Relaxed surfaces of AlIn14As12Sb3 (I-4)

Miller indices refer to the conventional cell with roughly a = 9.7 Å, c = 18.5 Å. A slab's termination, or an adsorbate's site, needn't be the most stable one. Unless it was free, the lattice is the bulk crystal's, which may come from another functional.

A (120) slab (5 Al, 60 As, 70 In and 15 Sb atoms), relaxed in r2SCAN:
150
Lattice="18.503 0 0 0 21.7869 0 0 0 23.3726" pbc="T T F"
Sb 4.696 8.749 6.944
Sb 10.868 8.712 6.895
Sb 17.062 8.724 6.906
As 4.764 21.698 7.04
As 10.895 4.326 7.107
As 4.774 4.408 7.121
As 17.046 4.372 7.087
As 4.683 13.113 7.143
As 10.845 13.173 7.097
As 4.625 17.406 7.078
As 17.029 17.437 7.051
As 10.73 17.608 7.14
As 10.796 21.543 7.145
As 17.077 21.717 7.09
As 17.18 13.089 7.35
In 3.585 2.149 7.701
In 9.705 2.073 7.73
In 15.848 2.144 7.73
In 9.502 6.427 7.818
In 3.33 6.464 7.807
In 15.656 6.462 7.784
In 9.511 11.019 7.762
In 3.399 19.607 7.799
In 15.753 19.595 7.823
In 3.304 11.017 7.85
In 15.723 10.981 7.861
In 3.378 15.243 7.878
In 9.591 15.347 7.853
In 15.842 15.264 7.881
Al 9.558 19.602 7.928
In 6.088 17.423 9.306
In 18.439 17.379 9.312
In 12.264 17.454 9.314
Sb 1.416 2.184 9.445
In 6.101 8.706 9.429
In 12.195 8.707 9.425
In 18.405 8.779 9.429
In 6.004 13.081 9.45
In 12.172 13.094 9.403
As 13.735 15.241 9.428
As 7.635 19.588 9.425
In 5.976 21.669 9.411
Sb 7.569 2.181 9.501
Sb 13.709 2.163 9.512
In 5.962 4.482 9.508
In 12.071 4.456 9.502
In 18.262 4.46 9.458
As 13.722 6.538 9.54
As 1.38 6.567 9.543
As 7.57 10.928 9.508
As 13.706 10.916 9.519
Al 18.372 13.079 9.507
As 1.322 15.112 9.508
As 7.559 15.23 9.502
As 1.404 19.581 9.49
As 13.779 19.609 9.543
In 12.096 21.647 9.459
In 18.281 21.682 9.465
As 1.33 11.042 9.574
As 7.65 6.541 9.679
As 10.613 8.558 11.616
As 4.53 8.686 11.611
As 16.865 8.69 11.633
In 9.214 10.842 11.599
In 3.038 10.898 11.637
In 15.388 10.91 11.598
As 10.69 13.064 11.638
As 16.939 13.085 11.577
In 15.244 15.163 11.615
As 10.69 0.009 11.734
In 3.038 2.174 11.736
As 16.865 4.383 11.74
In 2.95 6.536 11.686
Al 9.122 6.536 11.686
In 15.288 6.536 11.686
As 4.538 13.097 11.696
In 2.867 15.171 11.669
In 9.052 15.17 11.689
Sb 4.551 17.43 11.686
Sb 10.737 17.43 11.686
Sb 16.904 17.43 11.686
In 2.867 19.688 11.703
In 9.052 19.689 11.683
As 4.538 21.762 11.677
In 9.214 2.23 11.774
In 15.388 2.162 11.774
As 4.53 4.386 11.761
As 10.613 4.514 11.756
In 15.244 19.696 11.758
As 16.939 21.774 11.796
As 7.65 6.531 13.693
As 1.33 2.03 13.799
As 1.38 6.505 13.829
As 13.722 6.534 13.832
As 13.779 15.25 13.829
As 7.57 2.144 13.865
As 13.706 2.157 13.854
In 18.405 4.293 13.943
In 6.101 4.366 13.943
In 12.195 4.365 13.948
In 5.962 8.59 13.865
In 12.071 8.616 13.87
In 18.262 8.612 13.915
Sb 1.416 10.888 13.928
Sb 7.569 10.891 13.872
Sb 13.709 10.909 13.86
In 12.096 13.212 13.914
In 18.281 13.177 13.907
As 1.404 15.278 13.883
As 7.635 15.271 13.948
As 7.559 19.629 13.871
As 13.735 19.618 13.945
As 1.322 19.747 13.865
In 6.004 21.778 13.923
Al 18.372 21.78 13.866
In 5.976 13.191 13.962
In 12.172 21.765 13.969
In 6.088 17.437 14.067
In 12.264 17.405 14.059
In 18.439 17.48 14.06
Al 9.558 15.257 15.445
In 3.304 2.055 15.522
In 15.723 2.091 15.512
In 15.753 15.264 15.55
In 9.591 19.513 15.52
In 3.378 19.616 15.494
In 15.842 19.595 15.492
In 9.511 2.053 15.611
In 3.33 6.608 15.566
In 9.502 6.645 15.555
In 15.656 6.611 15.589
In 15.848 10.928 15.642
In 9.705 11 15.643
In 3.399 15.252 15.573
In 3.585 10.924 15.672
As 17.18 21.77 16.023
As 10.796 13.316 16.228
As 10.73 17.251 16.232
As 4.683 21.747 16.23
As 4.774 8.664 16.252
As 10.895 8.746 16.266
As 17.046 8.7 16.286
As 17.077 13.142 16.282
As 4.764 13.162 16.333
As 17.029 17.422 16.322
As 4.625 17.453 16.295
As 10.845 21.686 16.276
Sb 4.696 4.323 16.429
Sb 17.062 4.349 16.467
Sb 10.868 4.361 16.477

A (316) slab (5 Al, 60 As, 70 In and 15 Sb atoms), relaxed in r2SCAN with the first 30 atoms held:
150
Lattice="17.9701 0 0 3.1614 22.4232 0 0 0 23.3516" pbc="T T F"
In 0.047 0.006 11.529
In 1.11 7.543 11.59
In 2.141 15.032 11.562
As 12.199 15.894 11.637
As 19.656 17.643 11.557
In 6.202 19.444 11.632
As 10.084 1.099 11.664
In 7.457 1.373 11.665
As 17.47 2.592 11.657
Sb 6.872 4.108 11.669
In 4.103 4.551 11.696
As 14.252 5.575 11.656
In 11.631 5.974 11.673
As 11.08 8.566 11.671
In 8.446 8.814 11.715
As 18.511 10.121 11.674
Sb 7.936 11.573 11.684
In 5.165 11.946 11.659
As 15.153 13.059 11.69
Al 12.687 13.446 11.676
As 4.741 14.567 11.711
In 9.581 16.305 11.697
Sb 8.985 19.052 11.676
As 16.369 20.558 11.703
In 13.743 20.918 11.68
As 5.831 22.069 11.674
In 14.855 3.004 11.814
As 3.741 7.188 11.822
In 15.885 10.499 11.791
In 17.022 17.99 11.766
Sb 4.901 14.731 6.93
Sb 5.98 22.191 6.928
As 14.436 5.798 7.046
Sb 3.928 7.202 6.964
As 17.598 2.739 7.083
As 7.05 3.951 7.114
As 11.197 8.747 7.119
As 18.674 10.253 7.064
As 8.089 11.674 7.067
As 15.455 13.271 7.069
As 12.212 16.15 7.084
As 9.047 19.105 7.058
As 16.477 20.785 7.07
As 9.928 1.209 7.166
As 19.789 17.849 7.272
In 15.149 3.382 7.694
In 1.297 7.795 7.747
In 16.213 10.856 7.683
In 17.28 18.4 7.731
In 0.2 0.278 7.772
In 4.611 4.615 7.821
In 11.98 6.332 7.81
In 8.746 9.271 7.838
In 5.626 12.171 7.81
In 12.998 13.76 7.849
In 2.31 15.335 7.815
In 9.773 16.719 7.826
In 6.598 19.612 7.831
In 14.001 21.244 7.835
Al 7.686 1.749 7.935
In 7.963 5.199 9.284
In 9.018 12.729 9.334
In 10.033 20.185 9.289
As 6.377 0.371 9.444
In 10.939 2.237 9.393
In 18.477 3.689 9.412
In 15.35 6.585 9.427
In 19.535 11.186 9.411
In 13.059 17.139 9.405
In 17.451 21.523 9.447
In 3.726 0.725 9.465
Sb 13.721 1.84 9.511
As 10.579 4.867 9.478
As 17.995 6.308 9.485
As 7.39 7.783 9.5
In 4.753 8.159 9.53
Sb 14.773 9.323 9.499
In 11.999 9.754 9.45
As 4.192 10.771 9.504
As 18.983 13.789 9.482
In 16.331 14.052 9.469
As 8.405 15.3 9.535
In 5.759 15.668 9.491
Sb 15.84 16.812 9.493
As 5.098 18.271 9.529
Al 2.632 18.678 9.451
As 12.641 19.766 9.517
As 20.092 21.126 9.468
As 3.134 3.321 9.558
As 11.65 12.397 9.647
As 11.673 12.363 13.688
As 6.318 0.345 13.838
As 10.525 4.839 13.816
As 4.261 10.661 13.823
Sb 18.987 13.788 13.821
As 15.843 16.793 13.84
In 13.189 17.124 13.841
As 5.284 18.265 13.843
As 12.65 19.74 13.805
Sb 20.063 21.263 13.834
In 3.685 0.73 13.917
In 11.062 2.233 13.908
As 3.133 3.332 13.867
In 18.462 3.586 13.938
Sb 17.96 6.336 13.863
In 15.185 6.671 13.911
As 7.233 7.823 13.86
Al 4.763 8.213 13.889
As 14.755 9.3 13.889
In 12.121 9.73 13.866
In 1.634 11.051 13.933
In 16.199 14.157 13.908
As 8.447 15.291 13.874
In 5.815 15.654 13.926
In 2.655 18.519 13.904
As 13.724 1.89 13.959
In 9.044 12.712 14.038
In 17.297 21.675 13.956
In 7.9 5.251 14.055
In 10.032 20.186 14.063
Al 15.084 3.248 15.444
In 4.537 4.86 15.477
In 8.62 9.287 15.541
In 5.594 12.226 15.476
In 12.999 13.652 15.541
In 6.591 19.799 15.529
In 0.321 0.41 15.649
In 7.585 1.843 15.568
In 11.985 6.13 15.557
In 1.49 7.887 15.61
In 16.179 10.729 15.557
In 2.487 15.286 15.639
In 9.703 16.82 15.585
In 17.234 18.2 15.55
In 14.04 21.08 15.565
As 4.001 7.355 16.073
As 17.358 2.784 16.224
As 14.434 5.481 16.178
As 4.949 14.653 16.239
As 6.932 4.254 16.329
As 18.652 10.26 16.297
As 8.033 11.715 16.293
As 15.447 13.144 16.261
As 19.707 17.698 16.265
As 9.023 19.23 16.334
As 16.5 20.609 16.268
As 5.961 22.241 16.262
Sb 10.18 1.236 16.437
Sb 11.238 8.718 16.391
Sb 12.319 16.23 16.418

A (110) slab (4 Al, 48 As, 56 In and 12 Sb atoms), relaxed in r2SCAN:
120
Lattice="13.7793 0 0 0 18.503 0 0 0 28.1193" pbc="T T F"
In 6.661 18.138 7.213
In 6.595 5.86 7.301
In 6.608 11.892 7.258
Sb 9.633 3.925 7.392
Sb 9.55 10.071 7.419
Sb 9.584 16.284 7.395
As 0.61 4.758 8.346
As 0.655 10.916 8.332
As 8.046 1.992 8.424
As 7.978 14.342 8.395
In 12.182 3.349 8.54
In 12.17 9.559 8.498
As 0.536 17.249 8.532
As 7.943 8.216 8.588
In 12.128 15.779 8.571
In 9.599 0.022 9.406
In 9.55 6.176 9.371
In 9.523 12.349 9.358
In 2.498 3.475 9.636
As 4.89 4.665 9.607
In 2.604 9.688 9.634
As 4.924 17.083 9.591
As 5.062 10.767 9.7
In 2.527 15.944 9.653
As 11.722 7.54 10.082
As 11.708 13.702 10.095
As 11.816 1.327 10.151
In 6.9 15.495 10.548
In 6.906 3.127 10.556
In 0.081 6.088 10.603
Al 6.953 9.324 10.602
In 0.089 12.263 10.571
Al 0.028 18.449 10.64
As 1.974 1.422 11.221
As 2.136 13.844 11.197
As 2.108 7.675 11.262
As 8.898 4.648 11.427
As 8.789 10.791 11.396
As 8.88 17.012 11.459
In 4.239 0.058 11.698
In 4.313 6.226 11.685
In 4.326 12.381 11.702
In 10.984 3.107 12.019
In 10.923 9.288 11.975
In 10.983 15.472 12.01
As 6.324 7.775 12.46
As 6.245 1.538 12.577
As 13.082 10.721 12.619
As 6.285 13.907 12.589
As 13.141 16.963 12.558
As 13.112 4.567 12.681
In 1.291 15.275 13.309
In 1.289 2.906 13.352
In 8.192 6.143 13.446
In 1.263 9.092 13.376
In 8.201 12.289 13.459
In 8.166 18.454 13.524
Sb 3.441 4.658 13.878
Sb 3.441 10.811 13.873
Sb 3.44 16.989 13.896
Sb 10.338 1.56 14.247
Sb 10.339 7.738 14.223
Sb 10.339 13.909 14.241
In 5.613 9.203 14.595
In 5.578 3.038 14.66
In 5.587 15.395 14.673
In 12.516 18.343 14.743
In 12.489 6.023 14.81
In 12.49 12.157 14.767
As 0.667 13.819 15.438
As 0.698 1.469 15.5
As 7.494 4.656 15.53
As 7.534 10.79 15.543
As 0.638 7.712 15.562
As 7.455 17.027 15.659
In 2.856 0.036 16.145
In 2.796 6.22 16.109
In 2.795 12.358 16.1
In 9.453 3.129 16.417
In 9.54 9.309 16.421
In 9.466 15.478 16.434
As 4.99 1.54 16.723
As 4.899 7.761 16.66
As 4.882 13.9 16.692
As 11.643 4.593 16.922
As 11.806 10.674 16.898
As 11.672 16.926 16.857
Al 6.826 0.072 17.517
In 13.691 3.011 17.548
Al 13.751 9.197 17.479
In 13.698 15.339 17.516
In 6.879 6.244 17.571
In 6.873 12.378 17.563
As 2.072 4.451 18.024
As 1.964 10.578 17.969
As 2.057 16.791 18.037
As 8.717 1.516 18.419
In 11.175 0.437 18.485
In 11.252 6.693 18.466
As 8.855 7.832 18.528
In 11.281 12.727 18.483
As 8.889 13.916 18.512
In 4.181 9.274 18.713
In 4.229 15.427 18.748
In 4.257 3.097 18.761
In 1.651 6.527 19.548
As 5.837 17.467 19.532
In 1.61 0.307 19.621
As 13.243 7.998 19.587
In 1.597 12.6 19.579
As 5.801 5.091 19.724
As 5.734 11.244 19.696
As 13.124 1.665 19.787
As 13.17 14.009 19.774
Sb 4.229 0.82 20.7
Sb 4.196 7.033 20.724
Sb 4.146 13.177 20.727
In 7.185 15.112 20.818
In 7.171 2.641 20.861
In 7.118 8.886 20.906

A (101) slab (2 Al, 24 As, 28 In and 6 Sb atoms), relaxed in r2SCAN with the first 29 atoms held:
60
Lattice="9.7434 0 0 -4.8717 10.4558 0 0 0 31.1211" pbc="T T F"
Al 0 0 11.361
As 0.997 5.002 11.824
In 2.829 3.093 11.865
As 3.945 8.322 12.266
In 5.867 6.508 12.479
As 1.795 0.866 12.864
In -1.074 9.595 13.191
Sb 4.872 4.093 13.516
In 6.915 2.166 13.626
As -1.936 7.266 14.12
In 0 5.461 14.237
In 2.851 8.606 14.679
As 0.944 10.448 14.674
As -0.997 3.212 15.223
In 0.992 1.478 15.33
As 1.936 6.386 15.791
In 3.877 4.605 16.094
Sb 4.872 9.541 16.385
In -2.851 7.605 16.58
As 2.951 2.274 16.937
In 4.872 0.455 17.106
In 7.695 3.585 17.633
As 5.798 5.455 17.711
As -0.944 8.643 18.101
In 1.074 6.938 18.236
As 6.792 1.345 18.701
In 3.879 10.025 18.955
Sb 0 4.561 19.268
In 2.048 2.66 19.389
As 7.352 1.12 7.089
Sb -0.654 3.145 7.351
In 3.58 9.36 7.988
As 2.632 6.909 8.077
In 1.65 1.964 8.37
In 4.522 5.357 8.884
As -3.88 9.97 9.112
In 6.098 1.182 9.447
As 3.921 2.821 9.375
In -2.089 8.138 9.538
As 6.842 5.752 10.036
In -0.83 3.947 10.169
Sb 0.17 9.245 10.599
In 2.093 7.182 10.727
As 7.96 1.728 11.255
Al 4.853 5.952 19.935
As 3.013 7.686 19.92
As 1.027 0.445 20.416
In -1.909 9.052 20.597
As 4.004 3.765 20.787
In 5.899 1.884 21.223
As -2.957 6.71 21.306
In -0.96 4.913 21.922
In 1.774 8.263 22.429
In 9.205 0.763 22.53
Sb -0.259 10.186 22.522
In 3.037 5.115 22.854
As 7.659 2.79 22.981
In 5.003 7.21 23.147
As 0.759 6.039 23.581
As 3.735 9.226 24.081
